Relaxed structures: ZnSe/ZnS0.6875Te0.3125 on Zn0.25Mg0.75S(001)

Each layer is strained to the substrate's lattice, and an alloy is one quasirandom cell.

Bulk ZnS0.6875Te0.3125, strained in its (001) plane (11 S, 5 Te and 16 Zn atoms), relaxed in r2SCAN+rVV10:
32
Lattice="7.8885 0 0 0 7.8885 0 0 0 11.2084" pbc="T T T"
Zn 0.171 0.153 0.726
Zn 0.003 3.809 0.843
Zn 3.737 7.885 0.889
Zn 3.96 3.933 0.999
Te 5.936 0.009 2.216
S 1.946 3.922 2.233
S 1.913 0.021 2.265
S 5.953 3.918 2.257
Zn 1.953 5.918 3.527
Zn 1.968 1.969 3.553
Zn 5.912 2.094 3.712
Zn 5.935 5.778 3.689
S 0.048 1.966 4.9
S 3.889 1.968 4.9
S 0.054 5.92 4.905
S 3.893 5.916 4.902
Zn 0.148 3.942 6.125
Zn 0.017 0.003 6.218
Zn 3.931 0.018 6.24
Zn 3.784 3.926 6.163
S 5.941 0.053 7.54
S 1.954 0.024 7.565
S 1.945 3.907 7.568
Te 5.93 3.923 7.594
Zn 1.964 5.897 8.786
Zn 1.855 1.98 8.934
Zn 5.915 6.112 8.95
Zn 6.084 1.816 9.109
S 0.072 1.986 10.505
Te 3.913 1.978 10.508
Te 0.047 5.91 10.507
Te 3.892 5.898 10.507

A superlattice of the two layers (18 S, 24 Se, 6 Te and 48 Zn atoms), relaxed in r2SCAN:
96
Lattice="7.8885 0 0 0 7.8885 0 0 0 34.001" pbc="T T T"
Zn 0.001 7.881 0.637
Zn 3.939 7.872 0.61
Zn 0.027 3.944 0.71
Zn 3.911 3.964 0.677
Se 5.905 3.949 2.102
Se 1.977 7.881 2.083
Se 5.907 7.881 2.072
Se 1.978 3.949 2.153
Zn 1.976 1.952 3.546
Zn 5.911 1.965 3.527
Zn 5.913 5.921 3.538
Zn 1.973 5.934 3.56
Se 3.948 1.966 4.988
Se 7.883 1.966 4.978
Se 3.949 5.921 4.995
Se 7.882 5.921 4.989
Zn 3.945 0.001 6.437
Zn 7.886 0.002 6.432
Zn 3.944 3.942 6.43
Zn 7.887 3.941 6.426
Se 1.97 0.001 7.876
Se 5.917 0.001 7.875
Se 1.97 3.943 7.876
Se 5.917 3.943 7.875
Zn 1.971 1.971 9.323
Zn 5.915 1.969 9.317
Zn 1.971 5.917 9.322
Zn 5.916 5.919 9.316
Se 3.947 1.964 10.764
Se 7.884 1.963 10.763
Se 3.947 5.924 10.762
Se 7.884 5.923 10.764
Zn -0.001 0 12.223
Zn 3.944 -0.001 12.223
Zn 3.961 3.944 12.191
Zn 7.869 3.942 12.19
Se 1.97 3.942 13.596
Se 1.971 0 13.67
Se 5.916 0 13.677
Se 5.916 3.942 13.658
Zn 1.971 2.012 15.072
Zn 5.916 1.976 15.121
Zn 1.971 5.873 15.067
Zn 5.917 5.91 15.118
Se 0.023 2.015 16.546
Se 3.919 2.018 16.538
Se 0.024 5.869 16.535
Se 3.919 5.869 16.532
Zn 0.14 7.882 17.899
Zn 3.797 7.886 17.888
Zn 0.003 3.948 18.078
Zn 3.944 3.947 18.072
S 1.976 7.883 19.334
S 1.978 3.953 19.387
S 5.913 3.95 19.407
Te 5.909 7.879 19.362
Zn 1.974 1.951 20.657
Zn 1.989 5.942 20.686
Zn 5.91 2.099 20.837
Zn 5.901 5.786 20.865
S 0.055 1.963 22.029
S 3.886 1.966 22.046
S 0.057 5.927 22.047
S 3.889 5.922 22.106
Zn 0.15 3.94 23.278
Zn 3.786 3.913 23.342
Zn 0.019 0.005 23.379
Zn 3.932 0.035 23.424
S 1.95 0.029 24.745
S 5.948 0.058 24.726
S 1.94 3.905 24.746
Te 5.939 3.92 24.774
Zn 1.967 5.896 25.974
Zn 1.853 1.982 26.128
Zn 5.918 6.113 26.142
Zn 6.084 1.818 26.307
S 0.074 1.979 27.709
Te 3.908 1.969 27.712
Te 0.053 5.918 27.709
Te 3.892 5.906 27.711
Zn 0.185 0.155 29.162
Zn 0.004 3.809 29.25
Zn 3.72 7.885 29.329
Zn 3.957 3.93 29.406
Te 5.938 0.019 30.643
S 1.91 0.026 30.745
S 1.943 3.914 30.655
S 5.956 3.907 30.661
Zn 1.967 2.003 32.039
Zn 1.931 5.88 31.986
Zn 5.918 2.1 32.149
Zn 5.947 5.771 32.084
S 3.915 5.882 33.311
S 0.026 2.004 33.393
S 3.914 2.007 33.375
S 0.022 5.876 33.374
